Relaxed structures: La2Bi2O4I3Br

In La2Bi2O4I3Br, every Bi atom was replaced by Y, In or Sb. Each began in the structure of La2Bi2O4I3Br, and the atoms and the lattice relaxed within its symmetry.

La2Bi2O4I3Br (I4mm), relaxed in optB88-vdW (SIESTA):
{"group": "I4mm", "cell": {"a": 5.821, "c": 17.979}, "sites": [["Bi", "4b", 0, 0.5, 0.1309], ["Br", "2a", 0, 0, 0.2197], ["I", "2a", 0, 0, 0.7331], ["I", "4b", 0, 0.5, 0.3889], ["La", "2a", 0, 0, 0.4935], ["La", "2a", 0, 0, 0.9946], ["O", "8c", 0.2495, 0.2495, 0.5624]]}

La2Y2O4I3Br (I4mm), relaxed in rev-vdW-DF2 (VASP):
{"group": "I4mm", "cell": {"a": 5.665, "c": 18.144}, "sites": [["Br", "2a", 0, 0, 0.2146], ["I", "2a", 0, 0, 0.7275], ["I", "4b", 0, 0.5, 0.3909], ["La", "2a", 0, 0, 0.4965], ["La", "2a", 0, 0, 0.9973], ["O", "8c", 0.2494, 0.2494, 0.566], ["Y", "4b", 0, 0.5, 0.1243]]}

La2Y2O4I3Br (I4mm), relaxed in r2SCAN+D3(BJ) (VASP):
{"group": "I4mm", "cell": {"a": 5.664, "c": 18.22}, "sites": [["Br", "2a", 0, 0, 0.2134], ["I", "2a", 0, 0, 0.7268], ["I", "4b", 0, 0.5, 0.3916], ["La", "2a", 0, 0, 0.4971], ["La", "2a", 0, 0, 0.998], ["O", "8c", 0.2494, 0.2494, 0.566], ["Y", "4b", 0, 0.5, 0.1239]]}

La2Y2O4I3Br (I4mm), relaxed in optB88-vdW (SIESTA):
{"group": "I4mm", "cell": {"a": 5.698, "c": 18.224}, "sites": [["Br", "2a", 0, 0, 0.215], ["I", "2a", 0, 0, 0.7277], ["I", "4b", 0, 0.5, 0.3897], ["La", "2a", 0, 0, 0.4962], ["La", "2a", 0, 0, 0.9971], ["O", "8c", 0.2494, 0.2494, 0.5663], ["Y", "4b", 0, 0.5, 0.1247]]}

La2In2O4I3Br (I4mm), unstable to distortion according to a learned potential, relaxed in rev-vdW-DF2 (VASP):
{"group": "I4mm", "cell": {"a": 5.665, "c": 17.827}, "sites": [["Br", "2a", 0, 0, 0.2186], ["I", "2a", 0, 0, 0.7276], ["I", "4b", 0, 0.5, 0.3903], ["In", "4b", 0, 0.5, 0.1219], ["La", "2a", 0, 0, 0.4952], ["La", "2a", 0, 0, 0.9967], ["O", "8c", 0.2492, 0.2492, 0.5669]]}

La2In2O4I3Br (I4mm), unstable to distortion according to a learned potential, relaxed in r2SCAN+D3(BJ) (VASP):
{"group": "I4mm", "cell": {"a": 5.635, "c": 17.971}, "sites": [["Br", "2a", 0, 0, 0.2161], ["I", "2a", 0, 0, 0.7257], ["I", "4b", 0, 0.5, 0.3911], ["In", "4b", 0, 0.5, 0.121], ["La", "2a", 0, 0, 0.4961], ["La", "2a", 0, 0, 0.9975], ["O", "8c", 0.2493, 0.2493, 0.5676]]}

La2In2O4I3Br (I4mm), unstable to distortion according to a learned potential, relaxed in optB88-vdW (SIESTA):
{"group": "I4mm", "cell": {"a": 5.719, "c": 17.937}, "sites": [["Br", "2a", 0, 0, 0.219], ["I", "2a", 0, 0, 0.7285], ["I", "4b", 0, 0.5, 0.3893], ["In", "4b", 0, 0.5, 0.1228], ["La", "2a", 0, 0, 0.4952], ["La", "2a", 0, 0, 0.9968], ["O", "8c", 0.2492, 0.2492, 0.5666]]}

La2Sb2O4I3Br (I4mm), unstable to distortion according to a learned potential, relaxed in rev-vdW-DF2 (VASP):
{"group": "I4mm", "cell": {"a": 5.666, "c": 17.895}, "sites": [["Br", "2a", 0, 0, 0.2183], ["I", "2a", 0, 0, 0.7303], ["I", "4b", 0, 0.5, 0.3889], ["La", "2a", 0, 0, 0.4934], ["La", "2a", 0, 0, 0.9941], ["O", "8c", 0.2497, 0.2497, 0.5651], ["Sb", "4b", 0, 0.5, 0.1278]]}

La2Sb2O4I3Br (I4mm), unstable to distortion according to a learned potential, relaxed in r2SCAN+D3(BJ) (VASP):
{"group": "I4mm", "cell": {"a": 5.64, "c": 17.998}, "sites": [["Br", "2a", 0, 0, 0.2166], ["I", "2a", 0, 0, 0.729], ["I", "4b", 0, 0.5, 0.3896], ["La", "2a", 0, 0, 0.494], ["La", "2a", 0, 0, 0.9947], ["O", "8c", 0.2497, 0.2497, 0.5657], ["Sb", "4b", 0, 0.5, 0.127]]}

La2Sb2O4I3Br (I4mm), unstable to distortion according to a learned potential, relaxed in optB88-vdW (SIESTA):
{"group": "I4mm", "cell": {"a": 5.741, "c": 17.988}, "sites": [["Br", "2a", 0, 0, 0.2188], ["I", "2a", 0, 0, 0.7312], ["I", "4b", 0, 0.5, 0.3882], ["La", "2a", 0, 0, 0.4935], ["La", "2a", 0, 0, 0.9944], ["O", "8c", 0.2496, 0.2496, 0.5644], ["Sb", "4b", 0, 0.5, 0.1291]]}

La2Y2O4I3Br (I4mm), held on the lattice of La2Bi2O4I3Br, relaxed in HSE06+D3 (VASP):
{"group": "I4mm", "cell": {"a": 5.709, "c": 18.589}, "sites": [["Br", "2a", 0, 0, 0.2093], ["I", "2a", 0, 0, 0.7231], ["I", "4b", 0, 0.5, 0.3967], ["La", "2a", 0, 0, 0.0004], ["La", "2a", 0, 0, 0.4994], ["O", "8c", 0.2493, 0.2493, 0.5656], ["Y", "4b", 0, 0.5, 0.1211]]}

La2Y2O4I3Br (I4mm), held on the lattice of La2Bi2O4I3Br, relaxed in rev-vdW-DF2 (VASP):
{"group": "I4mm", "cell": {"a": 5.756, "c": 17.938}, "sites": [["Br", "2a", 0, 0, 0.2143], ["I", "2a", 0, 0, 0.7273], ["I", "4b", 0, 0.5, 0.392], ["La", "2a", 0, 0, 0.497], ["La", "2a", 0, 0, 0.998], ["O", "8c", 0.2494, 0.2494, 0.5658], ["Y", "4b", 0, 0.5, 0.1232]]}

La2Y2O4I3Br (I4mm), held on the lattice of La2Bi2O4I3Br, relaxed in r2SCAN+D3(BJ) (VASP):
{"group": "I4mm", "cell": {"a": 5.738, "c": 18.04}, "sites": [["Br", "2a", 0, 0, 0.2133], ["I", "2a", 0, 0, 0.7266], ["I", "4b", 0, 0.5, 0.3924], ["La", "2a", 0, 0, 0.4975], ["La", "2a", 0, 0, 0.9984], ["O", "8c", 0.2494, 0.2494, 0.5658], ["Y", "4b", 0, 0.5, 0.1231]]}

La2Y2O4I3Br (I4mm), held on the lattice of La2Bi2O4I3Br, relaxed in optB88-vdW (SIESTA):
{"group": "I4mm", "cell": {"a": 5.821, "c": 17.981}, "sites": [["Br", "2a", 0, 0, 0.2144], ["I", "2a", 0, 0, 0.7273], ["I", "4b", 0, 0.5, 0.3913], ["La", "2a", 0, 0, 0.4971], ["La", "2a", 0, 0, 0.9982], ["O", "8c", 0.2493, 0.2493, 0.5661], ["Y", "4b", 0, 0.5, 0.1232]]}
